Relaxed structures from a DFT study of these cases:
- HfCl4 adsorbed on a full inhibitor layer of ethanol (bound by EtOH → C2H5O* + ½ H2; 5.9 per nm²) on bare Mo(110)
- the reaction HfCl4 → HfCl3* + Cl* at a full inhibitor layer of ethanol (bound by EtOH → C2H5O* + ½ H2; 5.9 per nm²) on bare Mo(110)
- the reaction [C2H5O]* + HfCl4 → Cl* + [C2H5O]HfCl3 at a full inhibitor layer of ethanol (bound by EtOH → C2H5O* + ½ H2; 5.9 per nm²) on bare Mo(110)
- HfCl4 adsorbed on a full inhibitor layer of ethanol (bound by EtOH → C2H5O* + ½ H2; 5.9 per nm²), less one molecule per cell, on bare Mo(110)
- the reaction [C2H5O]* + HfCl4 → Cl* + [C2H5O]HfCl3 at a full inhibitor layer of ethanol (bound by EtOH → C2H5O* + ½ H2; 5.9 per nm²), less one molecule per cell, on bare Mo(110)
- the reaction HfCl4 → HfCl3* + Cl* at a full inhibitor layer of ethanol (bound by EtOH → C2H5O* + ½ H2; 5.9 per nm²), less one molecule per cell, on bare Mo(110)

They can include metastable forms and reference structures, such as a clean host or a free molecule. Learned potentials proposed many of the starting structures, and made any amorphous part.

A slab (C16Cl4H40HfMo88O8), relaxed in r2SCAN+rVV10 with the first 44 atoms held:
157
Lattice="12.9631 0 0 -6.1003 11.8623 0 0 0 27.5" pbc="T T F"
Mo 6.482 0 6
Mo 9.15 0.539 6
Mo 11.819 1.078 6
Mo 1.525 1.618 6
Mo 4.194 2.157 6
Mo 6.863 2.696 6
Mo 9.532 3.235 6
Mo -0.762 3.774 6
Mo 1.906 4.314 6
Mo 4.575 4.853 6
Mo 7.244 5.392 6
Mo -3.05 5.931 6
Mo -0.381 6.47 6
Mo 2.288 7.01 6
Mo 4.957 7.549 6
Mo 7.625 8.088 6
Mo -2.669 8.627 6
Mo 0 9.166 6
Mo 2.669 9.706 6
Mo 5.338 10.245 6
Mo -4.957 10.784 6
Mo -2.288 11.323 6
Mo 0 0 8.223
Mo 2.669 0.539 8.223
Mo 5.338 1.078 8.223
Mo 8.007 1.618 8.223
Mo 10.676 2.157 8.223
Mo 0.381 2.696 8.223
Mo 3.05 3.235 8.223
Mo 5.719 3.774 8.223
Mo 8.388 4.314 8.223
Mo -1.906 4.853 8.223
Mo 0.763 5.392 8.223
Mo 3.431 5.931 8.223
Mo 6.1 6.47 8.223
Mo 8.769 7.01 8.223
Mo -1.525 7.549 8.223
Mo 1.144 8.088 8.223
Mo 3.813 8.627 8.223
Mo 6.482 9.166 8.223
Mo -3.813 9.706 8.223
Mo -1.144 10.245 8.223
Mo 1.525 10.784 8.223
Mo 4.194 11.323 8.223
Mo 6.482 0.009 10.438
Mo 9.152 0.525 10.437
Mo 11.819 1.078 10.434
Mo 4.182 2.175 10.437
Mo 6.859 2.694 10.448
Mo 9.537 3.226 10.403
Mo -2.689 8.631 10.448
Mo 5.358 10.253 10.44
Mo -4.954 10.771 10.423
Mo 1.539 1.616 10.455
Mo -0.744 3.793 10.457
Mo 1.888 4.309 10.454
Mo 4.562 4.884 10.455
Mo 7.261 5.403 10.464
Mo -3.052 5.949 10.492
Mo -0.368 6.473 10.499
Mo 2.263 7.001 10.483
Mo 4.954 7.531 10.466
Mo 7.614 8.059 10.502
Mo 0.003 9.163 10.5
Mo 2.7 9.712 10.455
Mo -2.281 11.343 10.492
Mo 8.006 1.702 12.536
Mo 10.602 2.136 12.499
Mo 5.749 3.712 12.498
Mo 3.811 8.723 12.505
Mo 2.663 0.476 12.587
Mo 3.13 3.225 12.615
Mo 8.419 4.333 12.645
Mo -1.937 4.739 12.579
Mo 3.398 5.806 12.628
Mo 1.158 8.101 12.64
Mo 6.48 9.156 12.644
Mo -3.74 9.709 12.627
Mo -1.151 10.246 12.583
Mo 6.861 11.861 12.562
Mo 0.352 2.74 12.656
Mo 8.777 6.979 12.654
Mo -1.542 7.613 12.736
Mo 1.506 10.881 12.658
Mo 4.189 11.409 12.719
Mo 5.389 1.139 12.762
Mo 0.764 5.437 12.751
Mo 6.031 6.469 12.791
O 3.644 1.649 14.115
O -0.436 4.272 14.122
O 7.779 5.732 14.143
O -3.21 8.161 14.149
O -0.104 11.379 14.098
O 0.055 7.059 14.158
O 4.517 6.233 14.329
Cl 2.398 9.327 14.529
Cl 0.456 1.177 14.756
Hf 6.131 10.82 15.039
O 4.336 11.709 14.994
H 10.916 1.851 15.058
Cl 6.195 8.413 15.148
H 9.211 1.464 15.233
H 5.156 4.483 15.187
H 3.46 4.866 15.429
C 4.467 5.308 15.408
C 10.209 1.154 15.539
C 3.393 1.641 15.539
H 8.33 3.419 15.452
H -1.853 3.809 15.523
C -0.89 4.331 15.487
C 8.201 5.562 15.511
H 9.285 5.702 15.516
C 0.157 7.441 15.544
C -0.043 11.329 15.532
H 2.251 6.989 15.579
C -3.322 8.271 15.577
H 0.19 8.528 15.565
H -3.203 10.402 15.595
H 7.196 1.285 15.705
H 2.498 2.237 15.707
H 5.436 2.285 15.732
H -1.096 5.379 15.697
H 3.149 0.614 15.823
H 8.584 8.238 15.84
H -1.654 9.56 15.755
H 0.094 10.286 15.822
H -1.01 11.656 15.91
H 2.04 11.652 15.855
H -2.82 7.409 16.026
C -2.697 9.546 16.049
C 7.194 0.267 16.098
H 6.813 4.015 16.14
C 7.884 4.199 16.075
H 7.742 6.352 16.106
H -0.761 7.138 16.054
H 1.101 3.859 16.169
C 1.378 6.869 16.219
C 4.55 2.189 16.36
C 0.071 3.751 16.514
H 1.265 5.816 16.451
H -0.108 2.696 16.704
C 4.769 5.95 16.748
H 4.318 3.169 16.77
H 5.809 6.26 16.832
H 4.146 6.832 16.898
C 10.369 1.191 17.043
H 8.304 4.131 17.083
H 1.563 7.412 17.15
H -2.776 9.637 17.135
H 7.094 0.315 17.186
H 4.792 1.531 17.195
Cl 7.27 10.873 17.215
H 11.381 0.923 17.352
H 10.152 2.198 17.406
H 9.674 0.498 17.52
H -0.032 4.288 17.459
H 4.559 5.242 17.554

A slab (C14ClH35Mo88O7), relaxed in r2SCAN+rVV10 with the first 44 atoms held:
145
Lattice="12.9631 0 0 -6.1003 11.8623 0 0 0 27.5" pbc="T T F"
Mo 6.482 0 6
Mo 9.15 0.539 6
Mo 11.819 1.078 6
Mo 1.525 1.618 6
Mo 4.194 2.157 6
Mo 6.863 2.696 6
Mo 9.532 3.235 6
Mo -0.762 3.774 6
Mo 1.906 4.314 6
Mo 4.575 4.853 6
Mo 7.244 5.392 6
Mo -3.05 5.931 6
Mo -0.381 6.47 6
Mo 2.288 7.01 6
Mo 4.957 7.549 6
Mo 7.625 8.088 6
Mo -2.669 8.627 6
Mo 0 9.166 6
Mo 2.669 9.706 6
Mo 5.338 10.245 6
Mo -4.957 10.784 6
Mo -2.288 11.323 6
Mo 0 0 8.223
Mo 2.669 0.539 8.223
Mo 5.338 1.078 8.223
Mo 8.007 1.618 8.223
Mo 10.676 2.157 8.223
Mo 0.381 2.696 8.223
Mo 3.05 3.235 8.223
Mo 5.719 3.774 8.223
Mo 8.388 4.314 8.223
Mo -1.906 4.853 8.223
Mo 0.763 5.392 8.223
Mo 3.431 5.931 8.223
Mo 6.1 6.47 8.223
Mo 8.769 7.01 8.223
Mo -1.525 7.549 8.223
Mo 1.144 8.088 8.223
Mo 3.813 8.627 8.223
Mo 6.482 9.166 8.223
Mo -3.813 9.706 8.223
Mo -1.144 10.245 8.223
Mo 1.525 10.784 8.223
Mo 4.194 11.323 8.223
Mo 9.156 0.541 10.439
Mo 11.824 1.071 10.447
Mo 4.187 2.177 10.443
Mo 6.856 2.701 10.45
Mo 9.541 3.22 10.405
Mo 1.894 4.306 10.443
Mo 7.267 5.402 10.445
Mo 4.953 7.548 10.448
Mo -2.685 8.633 10.434
Mo 5.343 10.245 10.446
Mo -4.961 10.795 10.408
Mo 6.488 0.008 10.453
Mo 1.537 1.603 10.454
Mo -0.748 3.779 10.466
Mo 4.57 4.879 10.467
Mo -3.055 5.946 10.482
Mo -0.371 6.466 10.495
Mo 2.282 7.011 10.523
Mo 7.633 8.082 10.472
Mo 0.008 9.162 10.498
Mo 2.68 9.705 10.458
Mo -2.273 11.341 10.484
Mo 5.74 3.731 12.526
Mo 6.509 9.263 12.533
Mo 0.018 0.039 12.619
Mo 2.587 0.471 12.589
Mo 8.048 1.713 12.551
Mo 10.618 2.104 12.593
Mo 0.309 2.696 12.606
Mo 3.111 3.231 12.628
Mo 8.411 4.349 12.646
Mo -1.969 4.724 12.567
Mo 3.377 5.785 12.636
Mo 1.129 8.105 12.63
Mo -3.737 9.714 12.618
Mo -1.164 10.258 12.581
Mo 1.542 10.874 12.624
Mo 4.205 11.347 12.568
Mo 5.371 1.155 12.747
Mo 6.132 6.532 12.682
Mo 8.764 7.025 12.676
Mo -1.536 7.59 12.691
Mo 3.962 8.623 12.668
Mo 0.805 5.389 12.768
O 3.589 1.597 14.076
O -0.437 4.176 14.093
O 7.734 5.779 14.14
O 4.474 6.917 14.065
O 0.005 7.019 14.097
O -0.097 11.398 14.083
O -3.234 8.223 14.169
Cl 2.307 9.268 14.564
H 11.129 3.412 15.377
C -0.857 3.911 15.444
C 3.241 1.535 15.465
H 2.158 1.639 15.523
H 8.08 3.435 15.52
C 7.934 5.577 15.546
C 4.552 6.784 15.492
C -0.225 7.249 15.493
H -3.673 10.498 15.543
C 0.043 11.409 15.512
H 8.21 0.181 15.592
H 7.033 1.496 15.564
H 6.192 8.169 15.626
H 8.313 8.249 15.645
H -0.339 8.329 15.635
C -3.566 8.362 15.552
H 0.164 2.054 15.713
H 6.429 4.044 15.663
H 9.008 5.679 15.74
H 5.097 5.856 15.699
H -1.187 6.781 15.729
H 3.491 0.539 15.838
H 3.718 3.596 15.834
H 0.263 10.387 15.835
H 3.536 6.662 15.872
H -0.916 11.701 15.941
C 7.23 0.495 15.956
C 7.462 4.212 15.977
H -1.005 4.865 15.952
H 1.205 5.725 15.996
H 4.633 8.881 16.017
H -2.073 9.852 15.957
H 7.405 6.365 16.087
H -3.086 7.554 16.113
C 5.235 7.978 16.119
C -3.146 9.707 16.085
H 5.026 2.467 16.228
C 0.12 3.039 16.186
H 1.119 3.48 16.183
C 3.944 2.611 16.255
C 0.875 6.697 16.37
H 1.73 7.369 16.388
H 7.255 0.545 17.049
H 7.519 4.121 17.066
H -3.388 9.783 17.149
H -0.207 2.914 17.221
H 5.415 7.79 17.181
H 3.616 2.584 17.297
H 0.51 6.571 17.393

A molecule (C2Cl3H5HfO), relaxed in r2SCAN+rVV10:
12
C2Cl3H5HfO
C -1.049 1.027 1.158
C -0.785 0.911 -0.326
O 0.153 -0.116 -0.587
H -0.131 1.267 1.694
H -1.449 0.093 1.553
H -1.775 1.82 1.346
H -1.701 0.672 -0.873
H -0.38 1.843 -0.73
Hf 1.409 -1.477 -0.761
Cl 1.764 -2.404 1.34
Cl 0.568 -3.076 -2.226
Cl 3.377 -0.559 -1.589
